Relaxed structures from a DFT study of F on O's site next to Ge on Si's site in SiO2 (P3221)

They can include metastable forms, forms that only their symmetry keeps from distorting, and reference structures, such as a clean host or a free molecule. Many lattices were held, and may come from another functional. Learned potentials proposed many of the starting structures, and made any amorphous part.

A supercell with the defect (1 F, 1 Ge, 95 O and 47 Si atoms, net moment 1 μB), relaxed in HSE06:
144
Lattice="-12.2981 4.2602 0 -2.4596 -12.7805 0 7.3788 4.2602 10.8321" pbc="T T T"
Si -6.063 -10.529 0.017
Si -8.54 -6.28 0.029
Si -6.032 -2.046 0.023
Si -1.165 -2.033 0.007
Si -8.472 2.303 0.074
O -4.6 -10.277 0.635
O -12.003 -6.078 0.567
O -2.147 -6.059 0.635
O -9.505 -1.702 0.583
O -11.975 2.456 0.584
O -7.086 -6.039 0.672
O -4.585 -1.797 0.671
O -7.036 2.573 0.732
O -4.617 -6.76 1.146
O -11.948 -2.447 1.131
O -2.158 -11.049 1.158
O -9.549 -6.764 1.191
O -7.076 -2.523 1.156
O -2.118 -2.455 1.238
O -9.514 1.798 1.195
O -4.587 1.78 1.207
Si -3.605 -10.768 1.806
Si -11.029 -6.517 1.773
Si -6.057 -6.518 1.819
Si -1.11 -6.525 1.779
Si -8.539 -2.233 1.766
Si -10.996 2.016 1.79
Si -3.588 -2.244 1.855
Si -6.031 2.031 1.871
O -1.541 -7.953 2.389
O -9.122 -3.593 2.399
O -11.507 0.636 2.44
O -11.537 -7.876 2.468
O -6.556 -7.892 2.492
O -4.105 -3.624 2.492
O -6.565 0.642 2.482
O -1.694 0.662 2.485
O -3.501 -9.622 2.934
O -1.067 -5.404 2.941
O -11.024 -5.339 2.875
O -8.455 -1.118 2.926
O 1.325 -1.103 2.932
O -5.983 -5.384 2.962
O -3.56 -1.104 2.996
O -5.964 3.137 3.039
Si -2.529 -8.494 3.544
Si -10.092 -4.208 3.531
Si -5.064 -4.244 3.63
Si -0.158 -4.244 3.588
Si -7.528 0.006 3.61
Si -2.616 0.028 3.646
Si -10.028 4.273 3.608
Si -7.484 -8.496 3.665
O -3.396 -7.253 4.07
O -11.014 -3.063 4.184
O -1.106 -3.108 4.223
O -8.481 1.14 4.239
O -8.416 -7.342 4.29
O -6.024 -3.112 4.253
O -3.542 1.149 4.33
O 1.341 1.152 4.266
O -9.205 -4.859 4.704
O -1.673 -9.113 4.765
O -4.133 -4.848 4.795
O 0.764 -4.838 4.774
O -6.623 -0.627 4.783
O -1.667 -0.611 4.782
O -9.105 3.626 4.762
O -4.107 3.649 4.817
Si -3.639 -6.281 5.334
Si -8.612 -6.183 5.381
Si 1.254 -6.243 5.384
Si -6.109 -2.01 5.428
Si -1.172 -2.009 5.404
Si -8.569 2.251 5.404
Si 1.292 2.284 5.414
Si -3.638 2.27 5.487
F -7.213 -5.747 5.961
O -9.584 -1.798 6.031
O -2.269 -6.037 6.147
O -4.661 -1.772 6.087
O 0.279 -1.783 6.061
O -7.12 2.5 6.062
O 2.752 2.508 6.051
O -4.774 -6.986 6.217
O -2.2 2.51 6.172
O 0.239 -6.745 6.532
O -2.187 -2.517 6.547
O -7.129 -2.513 6.57
O 2.732 -2.529 6.561
O -4.673 1.775 6.621
O 0.295 1.809 6.588
O -7.087 6.079 6.579
Si -1.188 -6.519 7.234
Si -8.59 -2.29 7.203
Si -3.627 -2.265 7.221
Si 1.286 -2.276 7.219
Si -6.151 1.954 7.232
Si 3.746 2.011 7.221
Si -1.141 2.014 7.277
O -4.446 4.774 7.729
O 3.185 -7.929 7.847
O -6.667 0.539 7.802
O 3.246 0.612 7.84
Ge -2.945 5.693 7.842
O -1.647 -7.914 7.896
O -4.118 -3.633 7.901
O 0.768 -3.647 7.88
O -1.604 0.615 7.918
O -5.917 -5.489 8.413
O -1.091 -5.411 8.401
O 3.755 -5.44 8.374
O -3.52 -1.125 8.358
O 1.38 -1.149 8.369
O -1.056 3.137 8.445
O 3.785 3.106 8.404
O -6.164 2.991 8.475
Si 2.288 -8.547 9.035
Si -5.043 -4.297 9.044
Si -0.154 -4.272 9.045
Si -7.574 -0.057 8.999
Si -2.584 -0.011 9.036
Si 2.334 -0.024 9.012
Si -5.224 4.181 9.016
Si -0.072 4.244 9.087
O 1.37 -7.409 9.71
O -6.044 -3.199 9.665
O 3.825 -3.166 9.672
O -1.089 -3.14 9.702
O -3.519 1.141 9.657
O 1.408 1.106 9.688
O -6.115 5.31 9.739
O -0.956 5.401 9.785
O -6.618 -0.686 10.135
O -4.142 3.641 10.102
O -4.069 -4.864 10.211
O 0.788 -4.898 10.193
O 3.28 -0.654 10.153
O -1.683 -0.643 10.214
O 0.872 3.61 10.214
O 5.703 3.597 10.167
Si -6.097 -2.055 10.798
Si 3.778 -2.032 10.817
Si -3.586 2.291 10.783
